Relaxed crystal structures

CoSc3O6 (R-3), relaxed in r2SCAN:
{"group": "R-3", "cell": {"a": 8.693, "c": 10.054}, "sites": [["Sc", "18f", 0.0437, 0.2677, 0.2027], ["Co", "3a", 0, 0, 0], ["Co", "3b", 0, 0, 0.5], ["O", "18f", 0.0257, 0.2038, 0.4012], ["O", "18f", 0.0278, 0.1853, 0.8831]]}

CoSc6AlO12 (R-3), relaxed in r2SCAN:
{"group": "R-3", "cell": {"a": 8.657, "c": 10.151}, "sites": [["Sc", "18f", 0.0427, 0.2681, 0.2049], ["Al", "3a", 0, 0, 0], ["Co", "3b", 0, 0, 0.5], ["O", "18f", 0.0252, 0.2035, 0.4014], ["O", "18f", 0.0273, 0.1847, 0.8846]]}

MgSc6SiO12 (R-3), relaxed in r2SCAN:
{"group": "R-3", "cell": {"a": 8.735, "c": 10.076}, "sites": [["Sc", "18f", 0.0436, 0.2695, 0.2052], ["Si", "3a", 0, 0, 0], ["Mg", "3b", 0, 0, 0.5], ["O", "18f", 0.0259, 0.2203, 0.4016], ["O", "18f", 0.0289, 0.177, 0.891]]}

MgNiSc6O12 (R-3), relaxed in r2SCAN:
{"group": "R-3", "cell": {"a": 8.807, "c": 10.073}, "sites": [["Sc", "18f", 0.046, 0.2693, 0.2046], ["Ni", "3a", 0, 0, 0], ["Mg", "3b", 0, 0, 0.5], ["O", "18f", 0.0254, 0.2205, 0.4016], ["O", "18f", 0.0294, 0.1802, 0.884]]}
